Relaxed structures from a DFT study of BF3 adsorbed on hydroxylated α-Al2O3(0001), with 15.3 bridging OH per nm²

They can include metastable forms and reference structures, such as a clean host or a free molecule. Learned potentials proposed many of the starting structures, and made any amorphous part.

A slab (Al49BF3H21O84), relaxed in r2SCAN+rVV10 with the first 35 atoms held:
158
Lattice="12.5758 0 0 -6.2879 10.891 0 0 0 24" pbc="T T F"
Al 0.001 0 5
Al 8.085 1.556 5
Al 3.594 3.112 5
Al -0.897 4.668 5
Al 7.187 6.224 5
Al 2.696 7.78 5
Al -1.796 9.335 5
O 11.002 0.59 5.137
O 1.299 1.069 5.137
O 3.871 1.453 5.137
O 6.511 2.146 5.137
O 9.383 2.625 5.137
O -0.621 3.009 5.137
O 2.019 3.702 5.137
O 4.892 4.181 5.137
O 7.464 4.565 5.137
O -2.472 5.258 5.137
O 0.401 5.737 5.137
O 2.972 6.121 5.137
O 5.612 6.814 5.137
O -4.091 7.293 5.137
O -1.519 7.677 5.137
O 1.121 8.369 5.137
O 3.994 8.848 5.137
O 6.565 9.233 5.137
O -3.37 9.925 5.137
O -0.498 10.404 5.137
O 2.074 10.789 5.137
Al 5.391 1.038 6.002
Al 0.899 2.594 6.002
Al 8.984 4.149 6.002
Al 4.492 5.705 6.002
Al 0.001 7.261 6.002
Al -4.49 8.817 6.002
Al 3.594 10.373 6.002
Al 2.695 0.521 6.278
Al 10.78 2.076 6.281
Al 6.29 3.632 6.284
Al 1.798 5.19 6.282
Al -2.694 6.74 6.278
Al 5.388 8.298 6.28
Al 0.902 9.854 6.281
O 4.271 0.068 7.291
O 6.787 0.56 7.277
O 9.599 0.933 7.278
O -0.213 1.623 7.275
O 2.302 2.12 7.283
O 5.098 2.484 7.293
O 7.867 3.177 7.278
O 10.382 3.673 7.273
O 0.62 4.047 7.283
O 3.373 4.736 7.286
O 5.888 5.226 7.278
O 8.698 5.6 7.276
O -1.112 6.291 7.278
O 1.402 6.786 7.278
O 4.21 7.158 7.279
O 6.971 7.842 7.281
O -3.091 8.332 7.268
O -0.279 8.713 7.275
O 2.482 9.402 7.281
O 4.995 9.893 7.276
O -4.774 10.269 7.279
Al 12.571 0 8.146
Al -1.786 9.319 8.137
Al 8.087 1.557 8.152
Al 3.59 3.125 8.166
Al -0.901 4.67 8.155
Al 7.187 6.211 8.157
Al 2.7 7.782 8.158
Al 5.393 1.044 8.613
Al 0.894 2.617 8.608
Al 8.984 4.153 8.612
Al 4.492 5.715 8.62
Al 0.009 7.258 8.615
Al -4.508 8.787 8.591
Al 3.593 10.377 8.616
O -0.632 3.233 9.448
O -3.179 9.768 9.431
O 8.36 0.125 9.461
O 11.197 0.482 9.462
O 1.125 0.987 9.45
O 3.836 1.676 9.508
O 6.695 2.039 9.463
O 9.197 2.52 9.458
O 2.212 3.575 9.504
O 4.711 4.074 9.464
O 7.465 4.792 9.461
O -2.284 5.148 9.463
O 0.218 5.63 9.461
O 2.972 6.355 9.463
O 5.802 6.711 9.469
O 8.305 7.181 9.461
O -1.512 7.899 9.461
O 1.309 8.265 9.467
O 3.817 8.753 9.472
O 6.583 9.471 9.468
O -0.69 10.299 9.465
Al 2.689 0.425 10.219
Al 10.775 2.081 10.383
Al 6.309 3.642 10.406
Al 1.797 5.202 10.403
Al -2.686 6.738 10.391
Al 5.404 8.313 10.404
Al 0.909 9.858 10.392
Al -0.009 0.046 10.73
Al 8.066 1.583 10.724
Al -0.91 4.689 10.731
Al 7.173 6.252 10.731
Al 2.681 7.809 10.736
Al -1.804 9.341 10.718
Al 3.605 3.18 10.762
H 4.898 0.584 11.522
O 5.153 2.683 11.55
O 0.638 4.21 11.528
O -4.714 10.574 11.545
O 4.079 0.05 11.556
O 6.917 0.459 11.586
O 9.606 1.097 11.558
O -0.429 1.567 11.607
O 7.684 3.107 11.619
O -2.048 3.564 11.601
H 8.444 3.712 11.646
O 3.179 4.704 11.609
O 6.042 5.13 11.599
O 8.718 5.78 11.562
O -1.32 6.216 11.619
O 1.533 6.689 11.598
O 4.227 7.345 11.573
O 6.782 7.781 11.624
O -2.954 8.249 11.593
O -0.278 8.902 11.573
O 2.271 9.334 11.626
O 5.176 9.8 11.617
H 0.266 2.24 11.65
H 3.922 5.329 11.657
H -0.554 6.813 11.656
H 7.55 8.374 11.661
H 3.013 9.961 11.659
O 2.674 2.116 12.048
H 3.278 1.324 12.123
H 7.227 0.214 12.461
H 9.788 1.321 12.47
H 5.228 2.819 12.497
H -1.7 3.303 12.457
H 0.875 4.178 12.463
H 6.347 4.854 12.465
H 8.9 5.965 12.482
H 1.832 6.388 12.46
H 4.39 7.556 12.492
H -2.63 7.991 12.458
H -0.085 9.08 12.492
H 5.539 9.538 12.467
H -4.578 10.873 12.454
B 2.468 2.321 13.556
F 1.53 3.308 13.809
F 2.016 1.081 14.016
F 3.699 2.639 14.105

A slab (Al49BF3H21O84), relaxed in r2SCAN+rVV10 with the first 35 atoms held:
158
Lattice="12.5758 0 0 -6.2879 10.891 0 0 0 24" pbc="T T F"
Al 0.001 0 5
Al 8.085 1.556 5
Al 3.594 3.112 5
Al -0.897 4.668 5
Al 7.187 6.224 5
Al 2.696 7.78 5
Al -1.796 9.335 5
O 11.002 0.59 5.137
O 1.299 1.069 5.137
O 3.871 1.453 5.137
O 6.511 2.146 5.137
O 9.383 2.625 5.137
O -0.621 3.009 5.137
O 2.019 3.702 5.137
O 4.892 4.181 5.137
O 7.464 4.565 5.137
O -2.472 5.258 5.137
O 0.401 5.737 5.137
O 2.972 6.121 5.137
O 5.612 6.814 5.137
O -4.091 7.293 5.137
O -1.519 7.677 5.137
O 1.121 8.369 5.137
O 3.994 8.848 5.137
O 6.565 9.233 5.137
O -3.37 9.925 5.137
O -0.498 10.404 5.137
O 2.074 10.789 5.137
Al 5.391 1.038 6.002
Al 0.899 2.594 6.002
Al 8.984 4.149 6.002
Al 4.492 5.705 6.002
Al 0.001 7.261 6.002
Al -4.49 8.817 6.002
Al 3.594 10.373 6.002
Al 2.695 0.52 6.279
Al 10.779 2.076 6.28
Al 6.289 3.631 6.282
Al 1.797 5.188 6.282
Al -2.695 6.741 6.281
Al 5.39 8.297 6.281
Al 0.9 9.854 6.281
O 4.275 0.066 7.28
O 6.789 0.558 7.279
O 9.598 0.932 7.279
O -0.217 1.622 7.277
O 2.298 2.116 7.278
O 5.106 2.489 7.279
O 7.869 3.175 7.281
O 10.381 3.671 7.278
O 0.613 4.046 7.278
O 3.378 4.735 7.28
O 5.891 5.226 7.279
O 8.699 5.599 7.278
O -1.115 6.29 7.281
O 1.399 6.783 7.279
O 4.209 7.157 7.28
O 6.97 7.844 7.281
O -3.093 8.34 7.279
O -0.283 8.713 7.28
O 2.48 9.399 7.282
O 4.993 9.893 7.277
O -4.774 10.267 7.276
Al -1.795 9.335 8.144
Al -6.288 10.889 8.14
Al 8.088 1.554 8.153
Al 3.595 3.115 8.154
Al -0.899 4.668 8.153
Al 7.188 6.221 8.153
Al 2.698 7.777 8.155
Al 5.392 1.039 8.607
Al 0.894 2.602 8.608
Al 8.979 4.148 8.614
Al 4.49 5.705 8.616
Al -0.001 7.261 8.613
Al -4.495 8.813 8.611
Al 3.591 10.371 8.613
O 1.109 0.959 9.45
O 8.36 0.119 9.464
O 11.187 0.476 9.463
O 3.871 1.674 9.46
O 6.695 2.03 9.468
O 9.198 2.517 9.467
O -0.623 3.234 9.462
O 2.204 3.595 9.46
O 4.703 4.072 9.47
O 7.458 4.782 9.465
O -2.29 5.144 9.468
O 0.213 5.634 9.467
O 2.973 6.346 9.467
O 5.796 6.7 9.471
O 8.297 7.181 9.462
O -1.529 7.901 9.461
O 1.307 8.258 9.468
O 3.814 8.746 9.474
O 6.568 9.455 9.465
O -3.194 9.824 9.471
O -0.689 10.299 9.469
Al 2.693 0.539 10.351
Al 10.784 2.074 10.389
Al 6.285 3.62 10.395
Al 1.798 5.188 10.392
Al -2.701 6.736 10.394
Al 5.403 8.297 10.4
Al 0.903 9.851 10.39
Al 12.556 0.025 10.701
Al 8.067 1.573 10.725
Al 3.563 3.128 10.735
Al -0.922 4.692 10.726
Al 7.159 6.228 10.724
Al 2.682 7.802 10.728
Al -1.813 9.338 10.706
O 2.414 1.984 11.55
F -4.77 10.504 11.542
O 6.932 0.442 11.605
H 4.815 0.617 11.621
O 9.611 1.091 11.565
O -0.409 1.537 11.61
H 0.343 2.154 11.63
O 5.105 2.636 11.565
O 7.659 3.09 11.629
O -2.042 3.551 11.609
O 0.619 4.219 11.569
O 3.165 4.649 11.632
O 6.028 5.1 11.606
O 8.703 5.766 11.569
O -1.335 6.215 11.624
O 1.553 6.672 11.61
O 4.224 7.335 11.575
O 6.774 7.751 11.63
O -2.984 8.251 11.575
O -0.281 8.874 11.563
O 2.271 9.323 11.629
O 5.197 9.783 11.625
O -2.214 10.87 11.623
H 8.409 3.708 11.655
H 3.925 5.255 11.661
H -0.588 6.836 11.658
H 7.566 8.308 11.681
H 3.013 9.95 11.657
H 7.299 0.168 12.448
H -1.661 3.275 12.446
H 1.933 6.39 12.445
H 9.788 1.323 12.476
H 2.531 1.744 12.475
H 5.261 2.85 12.485
H 0.786 4.46 12.48
H 6.392 4.83 12.453
H 8.878 5.987 12.483
H 4.391 7.581 12.485
H -2.744 8.041 12.48
H -0.099 9.079 12.479
H 5.582 9.518 12.464
H 3.487 0.099 13.092
O 2.99 0.418 13.908
F -4.123 9.12 14.139
B -4.175 10.432 14.396
F -5.14 10.822 15.22
